Relaxed structures from a DFT study of Si3Ge (P-4m2) with Sn on 4.17% of the Si sites (1.5×10²¹ cm⁻³); ordered alloy, periodic array of neutral dopants, site beside 2 Si and 2 Ge, at the undoped r2SCAN lattice

They can include metastable forms, forms that only their symmetry keeps from distorting, and reference structures, such as a clean host or a free molecule. Many lattices were held, and may come from another functional.

A doped cell (Ge8SnSi23), relaxed in r2SCAN on the undoped crystal's lattice:
{"group": "Fmm2", "cell": {"a": 15.542, "b": 15.542, "c": 10.985}, "sites": [["Ge", "8d", 0.1236, 0, 0.375], ["Ge", "8d", 0.1338, 0, 0.8837], ["Ge", "16e", 0.1258, 0.2492, 0.8736], ["Si", "4a", 0, 0, 0.2473], ["Si", "8b", 0.25, 0.25, 0.2472], ["Si", "8c", 0, 0.1237, 0.1253], ["Si", "8c", 0, 0.134, 0.6164], ["Si", "8c", 0, 0.2475, 0.2474], ["Si", "8d", 0.2477, 0, 0.2475], ["Si", "16e", 0.126, 0.1264, 0.5003], ["Si", "16e", 0.1262, 0.126, 0.0051], ["Si", "16e", 0.2494, 0.1258, 0.6262], ["Sn", "4a", 0, 0, 0.7475]]}

A doped cell (Ge8SnSi23), relaxed in r2SCAN on the undoped crystal's lattice:
{"group": "I-42m", "cell": {"a": 10.99, "c": 10.985}, "sites": [["Ge", "16j", 0, 0.2525, 0.2475], ["Si", "2a", 0, 0, 0], ["Si", "4c", 0, 0.5, 0], ["Si", "8i", 0.1236, 0.1236, 0.1221], ["Si", "8i", 0.1339, 0.1339, 0.631], ["Si", "8i", 0.2475, 0.2475, 0.0002], ["Si", "16j", 0.1237, 0.3752, 0.3791], ["Sn", "2b", 0, 0, 0.5]]}
